Relaxed structures from a DFT study of the gas-phase insertion SiCl(CH3)3 + SiCl2 → CH3Si(CH3)2SiCl3

They can include metastable forms and fragments. Learned potentials proposed many of the starting structures.

A free molecule (3 C, 3 Cl, 9 H and 2 Si atoms, singlet), relaxed in ωB97X-D3(BJ):
17
pbc="F F F"
C 0.502 -1.365 -1.297
H 0.032 -1.102 -2.258
H 0.074 -2.321 -0.959
H 1.579 -1.515 -1.475
Si 0.227 -0.021 -0.027
C 0.863 1.634 -0.619
H 1.954 1.597 -0.771
H 0.394 1.917 -1.574
H 0.647 2.425 0.116
C 0.94 -0.484 1.638
H 0.723 0.292 2.389
H 2.034 -0.6 1.571
H 0.517 -1.435 1.998
Si -2.065 0.193 0.25
Cl -2.911 -1.561 0.887
Cl -2.522 1.632 1.635
Cl -2.986 0.715 -1.504
